Relaxed point defects in Sr3Sc4O9 (R3)

Each is one defect in a periodic cell, named by the atoms that it adds and removes. Nearby atoms may have rearranged, and its site needn't be the most stable one. Unless it was free, the lattice is the bulk crystal's, which may come from another functional.

One interstitial Ag atom (AgO36Sc16Sr12, charge +1), loosely relaxed in r2SCAN:
65
Lattice="-5.6714 -3.2744 7.8667 0 6.5487 7.8667 -5.6714 3.2744 -7.8667" pbc="T T T"
Sr -5.477 3.255 -3.982
Sr -5.652 6.489 -2.161
O -6.878 4.313 -2.086
O -5.809 1.615 -1.967
Sr -2.943 1.5 -1.875
O -3.983 3.811 -1.942
Sr -8.404 1.481 -1.638
Sc -5.641 3.29 -0.858
Sr -8.42 4.844 -0.011
Sr -0.153 0.017 0.099
Sr -5.608 0.14 0.098
Sr -2.927 4.829 0.071
O -7.22 2.704 0.49
O -5.404 4.971 0.536
O -2.59 -0.034 0.552
O -4.485 2.289 0.563
O -1.535 2.864 0.614
O -8.008 -0.102 0.72
O -10.166 2.062 0.688
O -7.529 7.043 0.768
O -4.455 7.909 0.83
Sc -2.885 1.676 1.683
Sc -8.493 1.59 1.78
Sc -5.797 6.671 1.768
Sc -5.742 3.479 1.988
O -3.934 3.04 3.049
O -3.584 0.208 3.082
O -1.337 1.872 3.142
O -7.253 2.573 3.148
O -6.194 5.135 3.14
O -6.893 7.845 3.271
O -8.464 0.016 3.374
O -9.892 2.424 3.424
O -4.182 7.076 3.391
Sr -5.759 -0.47 3.945
Sr -8.529 4.82 3.986
Sr -2.853 4.982 4.001
Ag -5.392 2.297 4.399
Sc -2.816 1.504 4.666
Sc -8.427 1.647 4.741
Sc -5.747 6.523 4.705
O -6.703 1.231 5.849
O -3.949 0.315 5.937
O -3.152 3.135 5.936
O -6.076 -1.701 5.998
O -8.798 3.248 6.014
O -1.343 5.393 6.002
O -7.092 5.588 5.971
O -4.265 5.781 5.962
O -9.877 5.909 6.064
Sr -5.773 3.549 6.721
Sc -5.6 -0.015 7.119
Sc -2.884 4.818 7.166
Sc -8.611 4.896 7.235
O -5.168 1.548 8.586
O -7.406 3.639 8.637
O -4.564 4.489 8.653
Sc -5.68 3.138 9.811
Sc -5.695 -0.132 10.063
Sc -8.503 4.837 10.132
Sc -2.953 4.97 10.117
O -5.925 1.511 11.296
O -4.214 3.785 11.267
O -6.982 4.035 11.266
Sc -5.704 3.143 12.715

One interstitial Ag atom (AgO36Sc16Sr12, charge +3), loosely relaxed in r2SCAN:
65
Lattice="-5.6714 -3.2744 7.8667 0 6.5487 7.8667 -5.6714 3.2744 -7.8667" pbc="T T T"
Sr -5.614 3.449 -3.894
Sr -8.507 1.498 -2.202
O -6.014 1.639 -2.043
O -6.94 4.377 -1.962
O -4.113 3.885 -1.833
Sr -5.715 6.536 -1.81
Sr -2.868 1.636 -1.58
Sc -5.83 3.186 -0.8
Sr -8.442 4.961 0.013
Sr -5.688 9.631 0.131
Sr -3.441 4.704 0.345
O -2.55 0.117 0.531
O -7.175 2.448 0.633
O -4.413 2.37 0.623
O -5.871 4.809 0.622
O -4.154 7.241 0.633
O -7.137 7.405 0.599
O -1.596 2.982 0.737
O -8.417 -0.132 0.755
O -10.272 2.157 0.928
Sc -8.535 1.614 1.848
Sc -2.827 1.667 1.808
Sc -5.725 6.527 1.762
Sc -5.744 3.203 2.109
O -5.06 4.956 3.16
O -7.285 6.817 3.24
O -4.669 7.825 3.203
O -2.412 0.026 3.318
O -4.427 2.037 3.317
O -8.224 0.114 3.404
O -1.626 2.654 3.403
O -7.284 2.77 3.365
O -9.996 2.415 3.642
Sr -5.675 -0.088 4.019
Sr -8.622 4.849 3.979
Sr -2.647 4.934 3.952
Sc -5.659 6.622 4.631
Sc -2.858 1.557 4.744
Sc -8.491 1.602 4.799
Sr -5.438 3.541 5.118
O -3.149 3.245 5.941
O -1.296 5.434 5.926
O -6.976 5.523 5.854
O -4.143 5.976 5.861
O -4.013 0.375 6.006
O -6.734 1.098 5.961
O -9.857 5.768 5.971
O -6.012 -1.697 6.086
O -8.364 3.113 6.237
Sc -2.888 4.94 7.125
Sc -5.57 -0.137 7.249
Sc -8.486 4.956 7.187
Ag -6.762 2.536 7.348
Sr -5.736 6.506 7.859
O -5.304 1.732 8.49
O -7.007 4.116 8.552
O -4.242 4.475 8.678
Sc -5.533 3.411 9.848
Sc -2.756 4.925 10.083
Sc -5.729 0.015 10.22
Sc -8.578 4.937 10.178
O -5.445 1.773 11.177
O -7.169 3.897 11.221
O -4.369 4.34 11.374
Sc -5.717 3.271 12.701

One interstitial Ag atom (AgO36Sc16Sr12, charge -1), loosely relaxed in r2SCAN:
65
Lattice="-5.6714 -3.2744 7.8667 0 6.5487 7.8667 -5.6714 3.2744 -7.8667" pbc="T T T"
Sr -5.648 3.433 -3.908
O -6.022 1.681 -2.018
Sr -2.701 1.758 -1.976
O -4.098 3.93 -1.914
O -6.837 4.504 -1.909
Sr -5.479 6.57 -1.732
Sr -8.471 1.511 -1.539
Sc -5.702 3.274 -0.753
Sr -2.942 4.982 0.059
Sr -8.426 5.055 0.053
Sr -5.575 9.65 0.076
O -8.589 0.012 0.528
O -7.398 2.775 0.533
O -4.294 7.394 0.535
O -2.503 0.008 0.612
O -4.45 2.263 0.609
O -7.171 7.252 0.577
O -1.67 3.014 0.723
O -5.488 4.799 0.664
O -10.446 2.075 0.837
Sc -2.849 1.643 1.78
Sc -8.733 1.795 1.793
Sc -5.673 6.505 1.757
Ag -6.571 0.363 2.23
Sc -5.634 3.214 2.195
O -8.919 0.258 3.237
O -7.245 6.845 3.209
O -4.673 7.744 3.184
O -1.462 2.329 3.318
O -5.208 4.965 3.318
O -2.677 -0.086 3.409
O -4.207 2.319 3.395
O -9.885 2.758 3.418
O -7.221 2.824 3.398
Sr -2.769 4.876 3.935
Sr -8.588 4.91 3.972
Sr -5.043 -0.349 4.265
Sc -5.657 6.59 4.631
Sc -8.43 1.67 4.712
Sc -2.745 1.625 4.783
Sr -5.661 3.251 5.53
O -6.844 0.961 5.828
O -3.943 6.11 5.765
O -3.164 3.295 5.891
O -1.181 5.348 5.942
O -6.844 5.478 5.932
O -9.798 5.793 5.882
O -8.592 3.236 5.98
O -5.838 -1.735 6.122
O -3.931 0.511 6.159
Sc -2.775 4.934 7.067
Sc -5.664 0.029 7.246
Sc -8.4 4.881 7.165
Sr -5.327 6.541 7.678
O -4.245 4.344 8.466
O -5.145 1.577 8.599
O -7.342 3.848 8.682
Sc -5.64 3.316 9.578
Sc -2.812 4.839 10.046
Sc -5.768 0.083 10.13
Sc -8.587 4.986 10.145
O -6.047 1.837 11.082
O -4.372 4.005 11.166
O -7.407 4.155 11.595
Sc -5.746 3.233 12.614

One interstitial Ag atom (AgO36Sc16Sr12, atomic moments summing to 0.6 μB), loosely relaxed in r2SCAN:
65
Lattice="-5.6714 -3.2744 7.8667 0 6.5487 7.8667 -5.6714 3.2744 -7.8667" pbc="T T T"
Sr -5.638 3.434 -3.903
O -6.027 1.668 -2.005
Sr -2.704 1.736 -1.974
O -4.095 3.905 -1.916
O -6.845 4.481 -1.91
Sr -5.507 6.569 -1.723
Sr -8.472 1.525 -1.559
Sc -5.703 3.265 -0.751
Sr -8.427 5.067 0.04
Sr -2.927 4.996 0.057
Sr -5.606 9.639 0.064
O -8.393 0.036 0.566
O -2.506 0.006 0.612
O -7.41 2.799 0.567
O -5.447 4.818 0.647
O -7.152 7.257 0.566
O -4.268 7.443 0.559
O -4.518 2.212 0.655
O -1.697 3.013 0.72
O -10.491 2.035 0.838
Sc -2.862 1.633 1.779
Sc -8.793 1.859 1.792
Sc -5.662 6.517 1.755
Ag -6.648 0.479 2.225
Sc -5.614 3.272 2.198
O -8.823 0.261 3.208
O -7.234 6.828 3.2
O -4.658 7.753 3.197
O -1.495 2.344 3.32
O -5.189 4.966 3.312
O -2.683 -0.089 3.401
O -4.267 2.251 3.4
O -9.899 2.744 3.411
O -7.199 2.727 3.357
Sr -8.582 4.904 3.977
Sr -2.751 4.882 3.951
Sr -5.086 -0.321 4.236
Sc -5.657 6.589 4.638
Sc -8.443 1.664 4.732
Sc -2.757 1.612 4.783
Sr -5.647 3.232 5.535
O -6.854 0.956 5.819
O -3.96 6.105 5.785
O -3.158 3.295 5.886
O -1.191 5.376 5.941
O -6.837 5.45 5.907
O -9.776 5.825 5.906
O -8.603 3.244 5.973
O -5.837 -1.727 6.109
O -3.954 0.502 6.145
Sc -2.78 4.935 7.074
Sc -5.679 0.02 7.235
Sc -8.381 4.891 7.154
Sr -5.371 6.493 7.69
O -4.248 4.348 8.484
O -5.14 1.552 8.603
O -7.309 3.866 8.679
Sc -5.628 3.285 9.586
Sc -5.802 0.083 10.127
Sc -2.802 4.828 10.056
Sc -8.594 4.962 10.127
O -6.032 1.829 11.099
O -4.369 4.014 11.169
O -7.352 4.205 11.557
Sc -5.729 3.245 12.619

One interstitial Ag atom (AgO36Sc16Sr12, charge +2, atomic moments summing to 0.9 μB), loosely relaxed in r2SCAN:
65
Lattice="-5.6714 -3.2744 7.8667 0 6.5487 7.8667 -5.6714 3.2744 -7.8667" pbc="T T T"
Sr -5.53 3.196 -3.989
Sr -8.504 1.741 -2.2
Sr -5.849 6.511 -2.181
O -6.938 4.18 -2.071
O -5.992 1.484 -2.005
Sr -2.88 1.501 -2.047
O -4.072 3.731 -1.985
Sc -5.712 3.152 -0.855
Sr -5.562 0.058 0.013
Sr -8.398 4.842 -0.011
Sr -0.165 0.113 0.109
Sr -3.148 4.669 0.11
O -7.017 2.196 0.609
O -4.271 2.499 0.569
O -5.869 4.786 0.581
O -3.137 -0.175 0.681
O -1.26 2.295 0.683
O -6.833 7.689 0.732
O -9.898 2.99 0.78
O -9.17 -0.109 0.921
O -3.746 6.937 0.91
Sc -2.863 1.555 1.733
Sc -8.618 1.676 1.812
Sc -5.56 6.469 1.765
Sc -5.726 3.183 2.044
O -4.445 1.916 3.183
O -5.118 4.852 3.196
O -2.275 0.006 3.252
O -7.362 2.827 3.29
O -1.761 2.809 3.285
O -7.19 6.805 3.319
O -8.147 0.152 3.424
O -10.147 2.143 3.378
O -4.426 7.564 3.464
Sr -5.737 -0.075 3.916
Sr -2.674 5.05 3.881
Sr -8.605 4.878 4.003
Sc -2.766 1.547 4.616
Sc -5.668 6.418 4.693
Sc -8.554 1.73 4.777
Sr -5.258 3.261 5.047
O -4.155 0.65 5.866
O -2.881 3.216 5.871
O -4.146 5.756 5.897
O -6.012 -1.476 5.968
O -9.097 3.326 5.993
O -6.932 5.119 6.043
O -1.311 5.596 5.995
O -9.721 6.139 6.013
O -6.878 1.475 6.056
Sc -5.691 0.123 7.163
Sc -2.818 4.807 7.151
Sc -8.706 4.965 7.234
Ag -6.659 3.256 7.369
O -3.892 3.634 8.71
O -6.325 1.712 8.788
O -6.791 4.752 8.864
Sc -5.556 3.356 9.908
Sc -5.754 0.046 10.127
Sc -2.71 4.82 10.079
Sc -8.496 4.962 10.216
O -5.373 1.731 11.332
O -4.374 4.417 11.322
O -7.146 3.908 11.37
Sc -5.656 3.357 12.744

N in place of one O atom (NO35Sc16Sr12, charge +1), loosely relaxed in r2SCAN:
64
Lattice="-5.6714 -3.2744 7.8667 0 6.5487 7.8667 -5.6714 3.2744 -7.8667" pbc="T T T"
Sr -5.578 3.361 -3.911
Sr -8.494 1.565 -2.366
Sr -2.847 1.606 -2.262
O -6.059 1.648 -1.981
O -6.859 4.457 -1.972
O -4.09 3.767 -1.852
Sr -5.572 6.557 -1.614
Sc -5.719 3.242 -0.72
Sr -5.672 9.713 -0.002
O -2.514 0 0.595
O -5.335 4.859 0.631
O -7.163 7.218 0.573
O -4.3 7.586 0.62
O -8.146 -0.032 0.719
O -4.677 2.059 0.723
O -10.404 2.044 0.816
O -7.363 2.966 0.808
Sc -8.55 1.643 1.817
Sc -3.03 1.55 1.825
Sc -5.658 6.524 1.783
N -1.985 3.391 1.86
Sc -5.693 3.244 2.227
O -1.61 2.675 3.156
O -2.425 0.017 3.347
O -5.369 4.929 3.345
O -7.304 6.948 3.292
O -4.528 7.641 3.292
O -8.357 0.009 3.415
O -4.355 2.088 3.398
O -9.909 2.34 3.437
O -7.136 2.496 3.471
Sr -5.79 0.043 3.944
Sr -2.834 4.854 3.886
Sr -8.485 4.749 3.971
Sc -5.685 6.54 4.687
Sc -8.506 1.608 4.821
Sc -2.823 1.593 4.755
Sr -5.694 3.244 5.788
O -4.019 0.448 5.925
O -3.183 3.264 5.876
O -6.906 5.434 5.898
O -1.223 5.389 5.853
O -9.737 5.991 5.898
O -4.088 6.029 5.872
O -6.038 -1.669 5.992
O -8.737 3.261 6
O -6.923 0.997 6.053
Sc -2.818 4.947 7.045
Sc -5.519 -0.036 7.103
Sc -8.45 4.951 7.133
Sr -5.662 6.446 7.841
Sr -2.795 1.787 7.889
Sr -8.476 1.698 7.973
O -5.252 1.532 8.488
O -7.207 3.913 8.529
O -4.247 4.307 8.491
Sc -5.618 3.297 9.617
Sc -2.813 4.912 10.021
Sc -5.533 0.138 10.104
Sc -8.512 4.903 10.06
O -5.208 1.83 11.142
O -4.51 4.514 11.171
O -7.256 3.805 11.25
Sc -5.668 3.278 12.571

N in place of one O atom (NO35Sc16Sr12, charge +3, atomic moments summing to 1.5 μB), loosely relaxed in r2SCAN:
64
Lattice="-5.6714 -3.2744 7.8667 0 6.5487 7.8667 -5.6714 3.2744 -7.8667" pbc="T T T"
Sr -5.712 3.258 -3.896
Sr -2.825 1.646 -2.363
O -6.884 4.396 -1.994
O -5.987 1.643 -1.943
O -4.061 3.826 -1.837
Sr -5.503 6.503 -1.764
Sr -8.496 1.505 -1.638
Sc -5.684 3.233 -0.731
Sr -8.423 4.784 0.12
O -2.196 0.898 0.214
N -1.811 2.113 0.186
O -7.312 2.523 0.533
O -8.652 -0.067 0.653
O -5.949 4.89 0.693
O -4.092 7.169 0.658
O -10.239 2.351 0.774
O -4.558 2.358 0.82
O -7.035 7.831 0.815
Sc -8.602 1.605 1.824
Sc -5.662 6.578 1.832
Sc -3.141 1.768 2.095
Sc -5.822 3.337 2.227
O -1.803 2.878 3.084
O -2.58 0.129 3.156
O -8.089 0.033 3.325
O -7.431 2.782 3.28
O -4.477 7.693 3.34
O -5.263 4.963 3.352
O -7.21 6.918 3.358
O -10.131 2.075 3.46
O -4.508 2.173 3.542
Sr -5.632 -0.089 3.977
Sr -2.841 4.945 3.989
Sr -8.482 4.911 4.051
Sc -8.501 1.598 4.734
Sc -5.648 6.558 4.756
Sc -2.843 1.624 4.865
Sr -5.705 3.275 5.699
O -6.868 1.038 5.868
O -1.222 5.342 5.896
O -5.918 -1.687 5.96
O -3.994 0.478 6.028
O -8.63 3.216 5.969
O -6.901 5.508 5.967
O -9.775 5.849 5.974
O -4.045 6.036 6.019
O -3.153 3.217 6.055
Sc -5.623 -0.003 7.089
Sc -2.778 4.858 7.107
Sc -8.429 4.851 7.154
Sr -8.412 1.684 7.909
Sr -11.154 6.409 7.919
Sr -5.71 6.472 7.913
O -5.953 1.486 8.605
O -7.007 4.298 8.589
O -4.139 4.406 8.644
Sc -5.644 3.308 9.687
Sc -8.479 4.894 10.063
Sc -5.62 0.061 10.212
Sc -2.815 4.81 10.254
O -5.143 1.723 11.159
O -7.217 3.698 11.209
O -4.481 4.334 11.275
Sc -5.629 3.205 12.63

N in place of one O atom (NO35Sc16Sr12, atomic moments summing to 0.7 μB), loosely relaxed in r2SCAN:
64
Lattice="-5.6714 -3.2744 7.8667 0 6.5487 7.8667 -5.6714 3.2744 -7.8667" pbc="T T T"
Sr -5.642 3.203 -3.874
Sr -5.651 6.585 -2.186
Sr -8.508 1.598 -2.072
O -6.877 4.429 -1.961
O -6.011 1.645 -1.919
O -4.051 3.768 -1.904
Sr -2.863 1.599 -1.628
Sc -5.675 3.287 -0.717
Sr -11.285 -0.009 0.024
O -8.237 -0.028 0.61
O -2.443 -0.04 0.633
N -1.58 2.712 0.616
O -4.551 2.07 0.679
O -10.154 2.221 0.676
O -7.235 2.832 0.664
O -5.229 4.804 0.728
O -7.338 7.036 0.711
O -4.371 7.655 0.658
Sc -8.522 1.65 1.745
Sc -2.904 1.583 1.821
Sc -5.656 6.52 1.771
Sc -5.693 3.249 2.217
O -8.145 0.079 3.274
O -2.469 0.066 3.345
O -7.354 2.752 3.332
O -1.737 2.833 3.295
O -4.429 7.56 3.322
O -10.126 2.082 3.381
O -4.455 2.1 3.399
O -5.394 4.922 3.402
O -7.185 7.113 3.387
Sr -5.694 -0.058 3.981
Sr -8.501 4.951 3.953
Sr -2.864 4.994 3.987
Sc -8.513 1.604 4.702
Sc -2.832 1.655 4.721
Sc -5.659 6.561 4.737
Sr -5.694 3.315 5.642
O -4.039 0.495 5.908
O -6.878 1.151 5.88
O -8.845 3.271 5.894
O -3.213 3.271 5.934
O -1.272 5.433 5.939
O -6.959 5.467 5.906
O -9.784 6 5.923
O -6.035 -1.638 5.98
O -4.111 5.996 5.979
Sc -5.635 0.049 7.109
Sc -8.526 4.908 7.116
Sc -2.838 4.876 7.159
Sr -8.481 1.718 7.835
Sr -2.852 1.624 7.856
Sr -5.746 6.479 7.883
O -7.277 3.887 8.515
O -5.346 1.579 8.56
O -4.362 4.464 8.608
Sc -5.666 3.283 9.643
Sc -5.679 -0.021 10.08
Sc -8.498 4.916 10.076
Sc -2.817 4.91 10.102
O -7.171 3.784 11.167
O -5.332 1.662 11.255
O -4.405 4.335 11.282
Sc -5.697 3.277 12.601

N in place of one O atom (NO35Sc16Sr12, charge +2, atomic moments summing to 0.7 μB), loosely relaxed in r2SCAN:
64
Lattice="-5.6714 -3.2744 7.8667 0 6.5487 7.8667 -5.6714 3.2744 -7.8667" pbc="T T T"
O -7.793 2.25 -4.108
Sr -5.536 3.364 -3.872
Sr -2.856 1.761 -2.181
Sr -5.525 6.619 -2.008
O -5.884 1.695 -1.894
O -4.105 3.99 -1.941
O -6.889 4.498 -1.87
Sr -8.428 1.631 -1.634
Sc -5.631 3.356 -0.724
Sr -0.058 0.021 0.036
Sr -5.584 0.056 0.055
O -4.482 2.222 0.617
O -1.545 2.897 0.647
O -4.46 7.77 0.592
O -8.062 -0.018 0.695
O -10.167 2.124 0.673
O -7.225 2.898 0.69
O -5.129 4.854 0.744
O -2.598 -0.128 0.849
O -7.418 6.99 0.761
Sc -2.811 1.724 1.633
Sc -5.658 6.508 1.701
Sc -8.485 1.672 1.804
Sc -5.642 3.238 2.21
O -1.351 1.977 3.191
O -4.138 2.116 3.239
O -8.726 0.095 3.346
O -6.997 2.207 3.281
O -9.734 2.719 3.336
O -5.916 5.015 3.31
O -4.55 7.441 3.262
N -7.45 7.472 3.662
Sr -2.798 5.083 3.916
Sr -5.711 0.067 3.966
Sr -8.402 4.889 3.997
Sc -8.447 1.71 4.72
Sc -2.77 1.689 4.765
Sc -5.674 6.57 4.798
O -4.042 0.507 5.849
O -3.153 3.332 5.796
O -6.902 1.063 5.915
O -8.649 3.337 5.934
O -9.744 6.008 5.86
O -4.016 6.068 5.888
O -6.017 -1.636 5.962
O -1.231 5.448 5.997
O -6.875 5.506 6.048
Sr -5.691 3.296 6.18
Sc -5.643 -0.01 7.118
Sc -2.842 4.905 7.052
Sc -8.502 4.967 7.165
Sr -8.47 1.648 7.849
Sr -2.853 1.623 7.878
O -4.477 4.311 8.34
O -5.269 1.577 8.524
O -7.428 3.779 8.611
Sc -5.801 3.232 9.636
Sc -3.037 4.76 9.882
Sc -5.663 -0.013 10.056
Sc -8.613 4.955 10.082
O -4.623 4.262 11.049
O -5.973 1.685 11.171
O -7.348 4.05 11.388
Sc -5.706 3.33 12.603

One interstitial H atom (HO27Sc12Sr9, net moment 1 μB), relaxed in r2SCAN with the lattice free:
49
Lattice="-0.0005 -3.2506 7.9076 -8.5046 -4.8777 -0.0007 -16.9729 -16.3224 -7.9364" pbc="T T T"
O -21.291 -18.509 -7.288
Sc -22.65 -19.529 -6.14
Sc -19.842 -17.914 -5.739
O -21.377 -18.55 -4.525
O -19.514 -16.261 -4.477
O -15.662 -14.138 -4.527
Sr -16.955 -16.26 -3.941
Sr -14.15 -11.424 -3.937
Sc -14.128 -14.675 -3.17
Sc -11.271 -9.739 -3.13
Sr -19.817 -17.907 -2.383
O -21.017 -20.09 -1.976
O -17.313 -17.928 -1.993
O -9.65 -10.258 -2.006
O -15.348 -15.798 -1.928
O -14.409 -13.033 -1.948
O -12.506 -10.841 -1.919
Sr -8.422 -8.113 -1.689
Sc -16.936 -16.31 -0.793
Sc -14.099 -11.388 -0.748
Sr -14.051 -14.656 0.009
Sr -11.279 -9.771 0.017
Sr -8.343 -4.911 0.003
H -18.821 -17.907 0.106
O -18.651 -16.993 0.407
O -7.207 -7.168 0.544
O -19.427 -19.558 0.658
O -15.837 -17.327 0.708
O -12.946 -12.32 0.732
O -8.507 -9.902 0.665
O -10.105 -7.518 0.672
O -5.52 -4.92 0.685
Sc -8.519 -8.152 1.796
Sc -11.512 -13.108 1.922
Sc -5.688 -6.509 2.224
Sc -16.944 -16.256 2.267
O -10.196 -11.933 3.161
O -7.364 -6.983 3.293
O -8.154 -9.69 3.35
O -5.349 -4.828 3.382
O -1.565 -2.742 3.377
O -12.897 -12.44 3.488
Sr -2.814 -4.874 3.998
Sc -8.479 -8.124 4.74
Sr -5.57 -6.496 5.77
O -6.864 -8.632 5.928
O -11.575 -11.37 5.98
O -9.687 -9.234 5.973
Sc -2.781 -4.83 7.178
